Relaxed structures: Fm-3m Ac(111) on P41212 Ti5Si4(100)

6 cells of Ac(111) on 1 of Ti5Si4(100), with [1-21] along [010]; the film is strained by +1.2% and −3.6% in the plane and +0.5% along its normal. The learned potential PET-MAD placed the film on the substrate, for up to three pairs of terminations. DFT then relaxed up to 6 Å on each side of the interface, with the rest of the substrate held and the rest of the film rigid, and the same atoms of each slab alone.

The interface (Ac24Si32Ti40), relaxed in r2SCAN+rVV10:
96
Lattice="6.6787 0 0 0 12.1437 0 0 0 38.4" pbc="T T F"
Si 2.257 8.239 7.22
Ti 1.026 10.453 7.513
Ti 5.402 4.956 7.564
Si 4.878 2.488 7.824
Ti 4.406 9.477 7.834
Ti 2.478 3.52 7.934
Si 1.298 0.906 8.315
Ti 0.103 7.576 8.421
Ti 5.566 0.028 8.605
Ti 3.235 6.403 8.796
Si 3.031 11.422 8.766
Si 0.788 5.107 8.917
Si 6.41 9.899 9.51
Si 4.347 4.016 9.586
Ti 2.215 9.111 9.737
Ti 3.373 1.607 9.791
Ti 0.018 2.635 9.859
Si 4.786 8.125 9.95
Si 1.301 6.857 10.56
Ti 4.339 10.59 10.795
Ti 1.05 11.768 10.807
Ti 2.309 4.519 10.884
Ti 5.646 5.693 10.946
Si 5.34 0.772 11.123
Si 1.981 2.09 11.786
Ti 3.308 7.629 11.848
Ti 0.037 8.735 11.903
Ti 4.495 3.03 12.02
Si 0.307 3.797 12.207
Si 2.407 10.062 12.224
Si 5.728 11.206 12.809
Si 3.642 5.305 12.853
Ti 1.143 6.072 13.04
Ti 3.357 0.39 13.15
Ti 6.652 1.482 13.187
Si 5.304 7.01 13.232
Si 2.01 8.341 13.88
Ti 2.307 3.425 14.166
Ti 5.683 4.59 14.156
Ti 4.372 9.497 14.2
Ti 0.996 10.662 14.21
Si 4.669 2.269 14.486
Si 1.395 0.954 15.111
Ti 3.314 6.457 15.23
Ti 0.026 7.548 15.183
Ti 5.55 0.007 15.305
Si 3.055 11.38 15.506
Si 0.952 5.12 15.56
Si 4.264 3.975 16.174
Si 6.367 9.884 16.151
Ti 2.199 9.12 16.39
Ti 6.659 2.658 16.479
Ti 3.361 1.556 16.561
Si 4.707 8.17 16.596
Si 1.368 6.825 17.178
Ti 1.099 11.769 17.437
Ti 4.351 10.61 17.502
Ti 2.299 4.482 17.596
Ti 5.65 5.673 17.551
Si 5.414 0.778 17.769
Ti 0.04 8.689 18.399
Si 1.849 2.044 18.491
Ti 3.28 7.67 18.564
Ti 4.448 2.981 18.732
Si 0.185 3.781 18.967
Si 2.351 10.018 19.017
Si 6.062 11.143 19.331
Ti 3.506 0.344 19.45
Si 3.632 5.354 19.602
Ti 1.073 6.037 19.553
Ti 6.498 1.449 19.934
Si 5.411 7.058 19.911
Ac 2.214 3.264 21.445
Ac 4.709 9.626 21.506
Ac 1.881 7.385 21.777
Ac 1.414 11.227 21.763
Ac 5.634 4.656 21.905
Ac 4.758 1.037 22.557
Ac 1.073 1.33 25.141
Ac 4.376 7.265 25.241
Ac 1.011 9.326 25.24
Ac 1.09 5.306 25.337
Ac 4.337 3.271 25.409
Ac 4.372 11.225 25.438
Ac 5.479 1.227 28.546
Ac 2.14 3.251 28.546
Ac 5.479 5.275 28.546
Ac 2.14 7.299 28.546
Ac 5.479 9.323 28.546
Ac 2.14 11.347 28.546
Ac 3.152 1.254 31.646
Ac 6.491 3.277 31.646
Ac 3.152 5.301 31.646
Ac 6.491 7.325 31.646
Ac 3.152 9.349 31.646
Ac 6.491 11.373 31.646

The strained slab of Fm-3m Ac(111) alone (Ac24), relaxed in r2SCAN+rVV10:
24
Lattice="6.6787 0 0 0 12.1437 0 0 0 22.4" pbc="T T F"
Ac 5.377 1.167 6.282
Ac 2.038 3.193 6.284
Ac 5.376 5.217 6.283
Ac 2.038 7.239 6.285
Ac 5.377 9.266 6.284
Ac 2.037 11.288 6.288
Ac 3.101 1.179 9.416
Ac 6.44 3.202 9.414
Ac 3.1 5.224 9.417
Ac 6.439 7.25 9.415
Ac 3.1 9.272 9.415
Ac 6.438 11.298 9.418
Ac 5.499 1.14 12.757
Ac 2.159 3.164 12.757
Ac 5.499 5.188 12.757
Ac 2.159 7.212 12.757
Ac 5.499 9.236 12.757
Ac 2.159 11.26 12.757
Ac 3.172 1.166 15.856
Ac 6.511 3.19 15.856
Ac 3.172 5.214 15.856
Ac 6.511 7.238 15.856
Ac 3.172 9.262 15.856
Ac 6.511 11.286 15.856

The interface (Ac24Si32Ti40), relaxed in r2SCAN+rVV10:
96
Lattice="6.6787 0 0 0 12.1437 0 0 0 38.4" pbc="T T F"
Si 1.2 0.915 7.198
Ti 0.158 7.503 7.192
Ti 5.506 0.009 7.386
Si 2.875 11.45 7.494
Ti 3.153 6.334 7.632
Si 0.714 5.097 7.651
Si 4.474 3.959 8.149
Si 6.525 9.888 8.092
Ti 2.234 9.028 8.323
Ti 3.341 1.641 8.439
Si 4.798 8.106 8.524
Ti 0.015 2.584 8.675
Si 1.28 6.835 9.287
Ti 4.354 10.577 9.387
Ti 2.366 4.501 9.526
Ti 0.996 11.732 9.589
Ti 5.618 5.69 9.655
Si 5.285 0.762 9.808
Si 1.983 2.081 10.452
Ti 3.325 7.621 10.489
Ti 0.035 8.732 10.565
Ti 4.497 3.036 10.683
Si 0.334 3.801 10.907
Si 2.432 10.032 10.868
Si 3.63 5.302 11.535
Si 5.715 11.185 11.457
Ti 1.143 6.076 11.747
Ti 3.363 0.383 11.819
Ti 6.644 1.46 11.854
Si 5.293 7.026 11.928
Si 2.01 8.341 12.544
Ti 2.307 3.425 12.83
Ti 5.683 4.59 12.82
Ti 4.372 9.497 12.864
Ti 0.996 10.662 12.874
Si 4.669 2.269 13.15
Si 1.374 0.938 13.798
Ti 0.027 7.554 13.842
Ti 3.322 6.461 13.88
Ti 5.535 0 13.99
Si 0.951 5.134 14.221
Si 3.037 11.377 14.177
Si 4.287 3.982 14.811
Si 6.371 9.874 14.851
Ti 2.191 9.111 15.036
Ti 6.642 2.65 15.133
Ti 3.382 1.547 15.202
Si 4.701 8.168 15.265
Si 1.318 6.843 15.897
Ti 1.042 11.767 16.137
Ti 2.335 4.505 16.205
Ti 5.62 5.712 16.214
Ti 4.366 10.611 16.178
Si 5.384 0.789 16.519
Si 1.907 2.043 17.102
Ti 3.269 7.668 17.241
Ti 6.666 8.732 17.221
Ti 4.465 3.04 17.318
Si 0.265 3.812 17.45
Si 2.33 10.059 17.498
Si 3.634 5.332 18.198
Si 5.864 11.203 18.18
Ti 3.446 0.33 18.315
Ti 1.09 6.098 18.386
Ti 6.638 1.531 18.692
Si 5.311 6.994 18.688
Ti 2.152 3.495 19.225
Ti 4.239 9.545 19.166
Si 1.85 8.456 19.295
Ti 5.742 4.471 19.447
Ti 1.272 11.013 19.555
Si 4.425 2.284 19.861
Ac 2.992 6.046 21.237
Ac 6.287 7.903 21.474
Ac 5.599 11.858 21.491
Ac 2.27 1.396 21.897
Ac 2.657 9.801 22.235
Ac 6.121 3.787 22.265
Ac 5.255 1.475 25.124
Ac 1.877 7.502 25.105
Ac 1.988 3.608 25.164
Ac 5.293 9.642 25.198
Ac 5.238 5.674 25.272
Ac 1.88 11.653 25.335
Ac 0.841 1.599 28.502
Ac 4.181 3.623 28.502
Ac 0.841 5.647 28.502
Ac 4.181 7.671 28.502
Ac 0.841 9.695 28.502
Ac 4.181 11.719 28.502
Ac 3.168 1.625 31.602
Ac 6.508 3.649 31.602
Ac 3.168 5.673 31.602
Ac 6.508 7.697 31.602
Ac 3.168 9.721 31.602
Ac 6.508 11.745 31.602

The interface (Ac24Si32Ti40), relaxed in r2SCAN+rVV10:
96
Lattice="6.6787 0 0 0 12.1437 0 0 0 38.4" pbc="T T F"
Si 2.268 8.298 6.768
Ti 0.978 10.467 7.088
Ti 4.398 9.546 7.4
Si 1.228 0.859 7.945
Ti 0.143 7.575 7.964
Ti 5.533 12.141 8.191
Ti 3.13 6.457 8.348
Si 3.006 11.464 8.319
Si 0.703 5.126 8.5
Si 4.498 3.959 8.992
Si 6.402 9.874 9.087
Ti 3.345 1.679 9.303
Ti 2.21 9.108 9.291
Ti 0.057 2.58 9.518
Si 4.769 8.101 9.466
Si 1.281 6.831 10.115
Ti 2.377 4.502 10.344
Ti 4.329 10.581 10.339
Ti 1.023 11.731 10.396
Ti 5.619 5.692 10.502
Si 5.304 0.773 10.664
Si 1.991 2.087 11.318
Ti 3.302 7.623 11.388
Ti 4.506 3.037 11.543
Ti 0.037 8.726 11.463
Si 0.339 3.805 11.761
Si 2.413 10.052 11.779
Si 3.627 5.296 12.394
Si 5.723 11.211 12.351
Ti 1.143 6.072 12.585
Ti 3.357 0.39 12.696
Ti 6.652 1.482 12.732
Si 5.304 7.01 12.777
Si 2.01 8.341 13.425
Ti 2.307 3.425 13.711
Ti 5.683 4.59 13.701
Ti 4.372 9.497 13.745
Ti 0.996 10.662 13.755
Si 4.669 2.269 14.031
Si 1.374 0.938 14.679
Ti 0.022 7.552 14.747
Ti 3.312 6.462 14.772
Ti 5.536 0.001 14.867
Si 0.955 5.14 15.1
Si 3.038 11.375 15.067
Si 4.289 3.984 15.676
Si 6.344 9.88 15.72
Ti 2.18 9.117 15.943
Ti 6.636 2.648 15.981
Ti 3.385 1.552 16.073
Si 4.685 8.171 16.153
Si 1.345 6.845 16.788
Ti 1.041 11.753 17.019
Ti 2.369 4.521 17.083
Ti 5.622 5.716 17.078
Ti 4.313 10.601 17.089
Si 5.386 0.763 17.37
Si 1.876 2.024 17.949
Ti 6.638 8.691 18.013
Ti 3.298 7.686 18.138
Ti 4.475 3.03 18.169
Si 0.276 3.834 18.262
Si 2.264 10.082 18.533
Si 5.85 11.182 19.01
Si 3.711 5.345 19.085
Ti 3.494 0.452 19.217
Ti 1.191 6.083 19.242
Ti 6.524 1.598 19.536
Si 5.455 6.948 19.553
Ti 2.145 3.49 20.013
Ti 5.903 4.481 20.334
Si 4.415 2.455 20.729
Ac 4.101 9.329 21.006
Ac 1.003 11.102 21.411
Ac 3.629 5.344 22.328
Ac 0.387 7.176 22.348
Ac 0.562 2.798 22.742
Ac 4.262 0.438 22.897
Ac 5.744 9.477 25.426
Ac 2.523 7.479 25.61
Ac 5.866 5.391 25.674
Ac 2.289 11.463 25.718
Ac 2.575 3.376 25.853
Ac 5.881 1.45 25.983
Ac 1.44 1.347 28.997
Ac 4.779 3.37 28.997
Ac 1.44 5.394 28.997
Ac 4.779 7.418 28.997
Ac 1.44 9.442 28.997
Ac 4.779 11.466 28.997
Ac 3.767 1.373 32.097
Ac 0.428 3.397 32.097
Ac 3.767 5.421 32.097
Ac 0.428 7.445 32.097
Ac 3.767 9.469 32.097
Ac 0.428 11.493 32.097
